Relaxed crystal structures

HfTi7O16 (P-42m), relaxed in r2SCAN:
{"group": "P-42m", "cell": {"a": 5.378, "c": 9.731}, "sites": [["Hf", "1a", 0, 0, 0], ["Ti", "1d", 0.5, 0.5, 0], ["Ti", "4n", 0.2526, 0.2526, 0.2567], ["Ti", "2f", 0.5, 0, 0.5], ["O", "2g", 0, 0, 0.2163], ["O", "2h", 0.5, 0.5, 0.2128], ["O", "4m", 0, 0.5, 0.2968], ["O", "4n", 0.2585, 0.2585, 0.0514], ["O", "4n", 0.2509, 0.2509, 0.4594]]}

CsV7O16 (P-4), relaxed in r2SCAN:
{"group": "P-4", "cell": {"a": 6.061, "c": 9.175}, "sites": [["Cs", "1b", 0, 0, 0.5], ["V", "1a", 0, 0, 0], ["V", "2g", 0, 0.5, 0.8313], ["V", "4h", 0.273, 0.5705, 0.1603], ["O", "4h", 0.2029, 0.8887, 0.1216], ["O", "4h", 0.5737, 0.6938, 0.1198], ["O", "2g", 0, 0.5, 0.0918], ["O", "2g", 0, 0.5, 0.6588], ["O", "4h", 0.243, 0.5655, 0.3304]]}

RbV7O16 (P1), relaxed in r2SCAN:
{"group": "P1", "cell": {"a": 6.056, "b": 6.057, "c": 9.428, "alpha": 85.3, "beta": 81.06, "gamma": 89.99}, "sites": [["Rb", "1a", 0, 0, 0], ["V", "1a", 0.2108, 0.3721, 0.3007], ["V", "1a", 0.2896, 0.6324, 0.619], ["V", "1a", 0.4337, 0.1776, 0.6167], ["V", "1a", 0.4408, 0.9447, 0.293], ["V", "1a", 0.6665, 0.5152, 0.2991], ["V", "1a", 0.8604, 0.3992, 0.6261], ["V", "1a", 0.9001, 0.9213, 0.4595], ["O", "1a", 0.1309, 0.0483, 0.3389], ["O", "1a", 0.1778, 0.3355, 0.5749], ["O", "1a", 0.2203, 0.3959, 0.1324], ["O", "1a", 0.2487, 0.6426, 0.7871], ["O", "1a", 0.3557, 0.6339, 0.3391], ["O", "1a", 0.3778, 0.9122, 0.5497], ["O", "1a", 0.3809, 0.1285, 0.7851], ["O", "1a", 0.4831, 0.9672, 0.1223], ["O", "1a", 0.5038, 0.244, 0.3403], ["O", "1a", 0.5665, 0.4841, 0.5812], ["O", "1a", 0.7271, 0.8292, 0.3377], ["O", "1a", 0.7386, 0.5322, 0.1308], ["O", "1a", 0.7606, 0.1118, 0.5765], ["O", "1a", 0.8291, 0.3637, 0.7957], ["O", "1a", 0.9212, 0.4359, 0.3676], ["O", "1a", 0.981, 0.7036, 0.5791]]}

TiV7O16 (Pm), relaxed in r2SCAN:
{"group": "Pm", "cell": {"a": 11.937, "b": 3.75, "c": 6.367, "beta": 106.43}, "sites": [["Ti", "1a", 0.0985, 0, 0.71], ["V", "1a", 0.903, 0, 0.2969], ["V", "1b", 0.6002, 0.5, 0.7149], ["V", "1b", 0.4053, 0.5, 0.2963], ["V", "1a", 0.207, 0, 0.2922], ["V", "1a", 0.7958, 0, 0.7193], ["V", "1b", 0.7046, 0.5, 0.2884], ["V", "1b", 0.3022, 0.5, 0.7186], ["O", "1a", 0.1379, 0, 0.0208], ["O", "1a", 0.862, 0, 0.993], ["O", "1b", 0.6373, 0.5, 0.0121], ["O", "1b", 0.3653, 0.5, 0.9905], ["O", "1a", 0.2628, 0, 0.648], ["O", "1a", 0.7417, 0, 0.3523], ["O", "1b", 0.7569, 0.5, 0.6477], ["O", "1b", 0.2445, 0.5, 0.3589], ["O", "1a", 0.056, 0, 0.3671], ["O", "1a", 0.9412, 0, 0.6339], ["O", "1b", 0.5562, 0.5, 0.3641], ["O", "1b", 0.4463, 0.5, 0.636], ["O", "1a", 0.3645, 0, 0.2934], ["O", "1a", 0.6359, 0, 0.71], ["O", "1b", 0.8634, 0.5, 0.2936], ["O", "1b", 0.1385, 0.5, 0.71]]}

Ti7TeO16 (Cm), relaxed in PBEsol:
{"group": "Cm", "cell": {"a": 10.336, "b": 3.806, "c": 15.312, "beta": 109.29}, "sites": [["Te", "2a", 1.008, 0, 0.9857], ["Ti", "2a", 0.0112, 0, 0.244], ["Ti", "2a", -0.0012, 0, 0.4846], ["Ti", "2a", -0.0077, 0, 0.7248], ["Ti", "2a", 0.7682, 0, 0.0636], ["Ti", "2a", 0.7548, 0, 0.3043], ["Ti", "2a", 0.7414, 0, 0.5483], ["Ti", "2a", 0.7408, 0, 0.7962], ["O", "2a", 0.2324, 0, 0.0507], ["O", "2a", 0.213, 0, 0.2901], ["O", "2a", 0.1997, 0, 0.5325], ["O", "2a", 0.1949, 0, 0.7883], ["O", "2a", 0.7906, 0, 0.9353], ["O", "2a", 0.809, 0, 0.1929], ["O", "2a", 0.793, 0, 0.432], ["O", "2a", 0.7758, 0, 0.6745], ["O", "2a", 0.9672, 0, 0.1041], ["O", "2a", 0.9633, 0, 0.3516], ["O", "2a", 0.9461, 0, 0.5926], ["O", "2a", 0.9334, 0, 0.8277], ["O", "2a", 0.5677, 0, 0.0245], ["O", "2a", 0.5525, 0, 0.2497], ["O", "2a", 0.5387, 0, 0.4936], ["O", "2a", 0.5353, 0, 0.7339]]}

Ti7TeO16 (P1), relaxed in r2SCAN:
{"group": "P1", "cell": {"a": 5.486, "b": 3.821, "c": 15.2, "alpha": 92.46, "beta": 108.73, "gamma": 70.63}, "sites": [["Te", "1a", 0.9963, -0.0296, 0.9725], ["Ti", "1a", 0.0229, -0.0251, 0.2339], ["Ti", "1a", 1.0014, 0.035, 0.4781], ["Ti", "1a", 0.9831, 0.1034, 0.7217], ["Ti", "1a", 0.5237, 0.2435, 0.0553], ["Ti", "1a", 0.51, 0.2566, 0.2961], ["Ti", "1a", 0.4861, 0.3146, 0.54], ["Ti", "1a", 0.478, 0.3709, 0.786], ["O", "1a", 0.4584, 0.7417, 0.0478], ["O", "1a", 0.4258, 0.7947, 0.2842], ["O", "1a", 0.4032, 0.8501, 0.5277], ["O", "1a", 0.3858, 0.9089, 0.7797], ["O", "1a", 0.5875, 0.2479, 0.9298], ["O", "1a", 0.6215, 0.1917, 0.1873], ["O", "1a", 0.59, 0.2397, 0.4269], ["O", "1a", 0.5544, 0.2903, 0.6705], ["O", "1a", 0.9249, -0.0068, 0.0932], ["O", "1a", 0.9299, 0.0426, 0.345], ["O", "1a", 0.895, 0.1205, 0.588], ["O", "1a", 0.8667, 0.2347, 0.8258], ["O", "1a", 0.1302, 0.3721, 0.0159], ["O", "1a", 0.108, 0.439, 0.2408], ["O", "1a", 0.0829, 0.499, 0.4879], ["O", "1a", 0.0683, 0.5645, 0.7309]]}

ZnV7O16 (P-4), relaxed in r2SCAN+U:
{"group": "P-4", "cell": {"a": 6.139, "c": 8.644}, "sites": [["Zn", "1d", 0.5, 0.5, 0.5], ["V", "1a", 0, 0, 0], ["V", "2g", 0, 0.5, 0.8243], ["V", "4h", 0.2729, 0.5736, 0.1587], ["O", "4h", 0.2049, 0.8846, 0.1236], ["O", "4h", 0.5678, 0.6925, 0.1155], ["O", "2g", 0, 0.5, 0.1025], ["O", "2g", 0, 0.5, 0.6419], ["O", "4h", 0.2744, 0.5587, 0.3471]]}

Ti7GeO16 (Cm), relaxed in r2SCAN:
{"group": "Cm", "cell": {"a": 10.299, "b": 3.762, "c": 15.034, "beta": 111.44}, "sites": [["Ge", "2a", -0.0084, 0, -0.001], ["Ti", "2a", 0.001, 0, 0.2471], ["Ti", "2a", 0.0006, 0, 0.5001], ["Ti", "2a", -0.0011, 0, 0.7532], ["Ti", "2a", 0.7408, 0, 0.0611], ["Ti", "2a", 0.752, 0, 0.3124], ["Ti", "2a", 0.7521, 0, 0.5628], ["Ti", "2a", 0.7469, 0, 0.8117], ["O", "2a", 0.1882, 0, 0.0478], ["O", "2a", 0.2084, 0, 0.2999], ["O", "2a", 0.2082, 0, 0.553], ["O", "2a", 0.2052, 0, 0.8026], ["O", "2a", 0.7953, 0, 0.95], ["O", "2a", 0.7934, 0, 0.1962], ["O", "2a", 0.7927, 0, 0.448], ["O", "2a", 0.7931, 0, 0.7003], ["O", "2a", 0.9546, 0, 0.1121], ["O", "2a", 0.9573, 0, 0.3636], ["O", "2a", 0.9569, 0, 0.615], ["O", "2a", 0.957, 0, 0.8671], ["O", "2a", 0.533, 0, 0.0086], ["O", "2a", 0.5442, 0, 0.2605], ["O", "2a", 0.5436, 0, 0.511], ["O", "2a", 0.5415, 0, 0.762]]}

ZnV7O16 (Pm), relaxed in r2SCAN:
{"group": "Pm", "cell": {"a": 11.981, "b": 3.682, "c": 6.461, "beta": 106.88}, "sites": [["Zn", "1a", 0.095, 0, 0.7314], ["V", "1a", 0.9032, 0, 0.3014], ["V", "1b", 0.5969, 0.5, 0.7023], ["V", "1b", 0.4025, 0.5, 0.287], ["V", "1a", 0.204, 0, 0.3003], ["V", "1a", 0.804, 0, 0.7235], ["V", "1b", 0.6962, 0.5, 0.2714], ["V", "1b", 0.2962, 0.5, 0.7202], ["O", "1a", 0.1346, 0, 0.0446], ["O", "1a", 0.8641, 0, 0.992], ["O", "1b", 0.6338, 0.5, 0.0023], ["O", "1b", 0.368, 0.5, 0.993], ["O", "1a", 0.2847, 0, 0.6575], ["O", "1a", 0.7317, 0, 0.3392], ["O", "1b", 0.7623, 0.5, 0.6604], ["O", "1b", 0.2463, 0.5, 0.3674], ["O", "1a", 0.0511, 0, 0.3686], ["O", "1a", 0.9241, 0, 0.6242], ["O", "1b", 0.5569, 0.5, 0.3641], ["O", "1b", 0.4489, 0.5, 0.6326], ["O", "1a", 0.3653, 0, 0.2909], ["O", "1a", 0.6392, 0, 0.7034], ["O", "1b", 0.8583, 0.5, 0.2897], ["O", "1b", 0.1484, 0.5, 0.7153]]}

LiV7O16 (Pm), relaxed in r2SCAN:
{"group": "Pm", "cell": {"a": 12.164, "b": 3.58, "c": 6.53, "beta": 107.64}, "sites": [["Li", "1a", 0.0903, 0, 0.7362], ["V", "1a", 0.898, 0, 0.32], ["V", "1b", 0.5944, 0.5, 0.6923], ["V", "1b", 0.3982, 0.5, 0.2953], ["V", "1a", 0.1823, 0, 0.302], ["V", "1a", 0.8107, 0, 0.7351], ["V", "1b", 0.6853, 0.5, 0.2616], ["V", "1b", 0.288, 0.5, 0.7324], ["O", "1a", 0.1335, 0, 0.0471], ["O", "1a", 0.8679, 0, 0.9961], ["O", "1b", 0.6266, 0.5, 0.9963], ["O", "1b", 0.3697, 0.5, 0.9921], ["O", "1a", 0.2897, 0, 0.65], ["O", "1a", 0.7217, 0, 0.3295], ["O", "1b", 0.7651, 0.5, 0.6651], ["O", "1b", 0.2319, 0.5, 0.3583], ["O", "1a", 0.0574, 0, 0.3789], ["O", "1a", 0.924, 0, 0.6293], ["O", "1b", 0.5589, 0.5, 0.3651], ["O", "1b", 0.4496, 0.5, 0.6246], ["O", "1a", 0.367, 0, 0.2973], ["O", "1a", 0.6393, 0, 0.7047], ["O", "1b", 0.8529, 0.5, 0.2907], ["O", "1b", 0.1548, 0.5, 0.7382]]}

LiV7O16 (Pm), relaxed in r2SCAN+U:
{"group": "Pm", "cell": {"a": 12.207, "b": 3.589, "c": 6.541, "beta": 107.62}, "sites": [["Li", "1a", 0.0915, 0, 0.7388], ["V", "1a", 0.8973, 0, 0.3261], ["V", "1b", 0.5944, 0.5, 0.6838], ["V", "1b", 0.3995, 0.5, 0.2945], ["V", "1a", 0.1822, 0, 0.3038], ["V", "1a", 0.8105, 0, 0.7343], ["V", "1b", 0.6868, 0.5, 0.2564], ["V", "1b", 0.2878, 0.5, 0.7324], ["O", "1a", 0.1334, 0, 0.0491], ["O", "1a", 0.8649, 0, 0.9943], ["O", "1b", 0.6305, 0.5, 0.9926], ["O", "1b", 0.3709, 0.5, 0.9913], ["O", "1a", 0.2903, 0, 0.6521], ["O", "1a", 0.7292, 0, 0.3356], ["O", "1b", 0.7646, 0.5, 0.6642], ["O", "1b", 0.2318, 0.5, 0.3618], ["O", "1a", 0.0591, 0, 0.3822], ["O", "1a", 0.9262, 0, 0.6363], ["O", "1b", 0.5577, 0.5, 0.3619], ["O", "1b", 0.4514, 0.5, 0.6252], ["O", "1a", 0.3651, 0, 0.2957], ["O", "1a", 0.6391, 0, 0.6994], ["O", "1b", 0.8587, 0.5, 0.2949], ["O", "1b", 0.1559, 0.5, 0.7413]]}

LiV7O16 (Pm), relaxed in r2SCAN:
{"group": "Pm", "cell": {"a": 11.944, "b": 3.631, "c": 6.456, "beta": 105.63}, "sites": [["Li", "1a", 0.193, 0, 0.2887], ["V", "1a", 0.9056, 0, 0.3051], ["V", "1b", 0.5979, 0.5, 0.6963], ["V", "1b", 0.3821, 0.5, 0.3017], ["V", "1a", 0.1018, 0, 0.7253], ["V", "1a", 0.8055, 0, 0.73], ["V", "1b", 0.689, 0.5, 0.2788], ["V", "1b", 0.3022, 0.5, 0.7266], ["O", "1a", 0.1259, 0, 0.9792], ["O", "1a", 0.8613, 0, 0.9916], ["O", "1b", 0.632, 0.5, 0.0176], ["O", "1b", 0.3571, 0.5, 0.9903], ["O", "1a", 0.2579, 0, 0.6664], ["O", "1a", 0.7309, 0, 0.3467], ["O", "1b", 0.7715, 0.5, 0.6632], ["O", "1b", 0.2495, 0.5, 0.3365], ["O", "1a", 0.0442, 0, 0.34], ["O", "1a", 0.9416, 0, 0.629], ["O", "1b", 0.5681, 0.5, 0.3839], ["O", "1b", 0.4384, 0.5, 0.6323], ["O", "1a", 0.3985, 0, 0.2956], ["O", "1a", 0.639, 0, 0.7143], ["O", "1b", 0.8598, 0.5, 0.2947], ["O", "1b", 0.1299, 0.5, 0.6778]]}

LiV7O16 (P21/m), relaxed in r2SCAN:
{"group": "P2_1/m", "cell": {"a": 11.978, "b": 3.65, "c": 12.899, "beta": 106.16}, "sites": [["Li", "2e", 0.9385, 0.25, 0.8955], ["V", "2e", 0.6494, 0.25, 0.8977], ["V", "2e", 0.8668, 0.25, 0.0996], ["V", "2e", 0.5603, 0.25, 0.1152], ["V", "2e", 0.951, 0.25, 0.3886], ["V", "2e", 0.6569, 0.25, 0.4004], ["V", "2e", 0.8494, 0.25, 0.6136], ["V", "2e", 0.5506, 0.25, 0.6103], ["O", "2e", 0.8741, 0.25, 0.7411], ["O", "2e", 0.6178, 0.25, 0.248], ["O", "2e", 0.9985, 0.25, 0.0856], ["O", "2e", 0.4818, 0.25, 0.9145], ["O", "2e", 0.7951, 0.25, 0.9375], ["O", "2e", 0.675, 0.25, 0.0622], ["O", "2e", 0.1522, 0.25, 0.898], ["O", "2e", 0.3925, 0.25, 0.1054], ["O", "2e", 0.8966, 0.25, 0.2561], ["O", "2e", 0.6136, 0.25, 0.7447], ["O", "2e", 0.0051, 0.25, 0.5757], ["O", "2e", 0.489, 0.25, 0.4264], ["O", "2e", 0.8043, 0.25, 0.4218], ["O", "2e", 0.6939, 0.25, 0.5641], ["O", "2e", 0.1191, 0.25, 0.4075], ["O", "2e", 0.3887, 0.25, 0.6042]]}
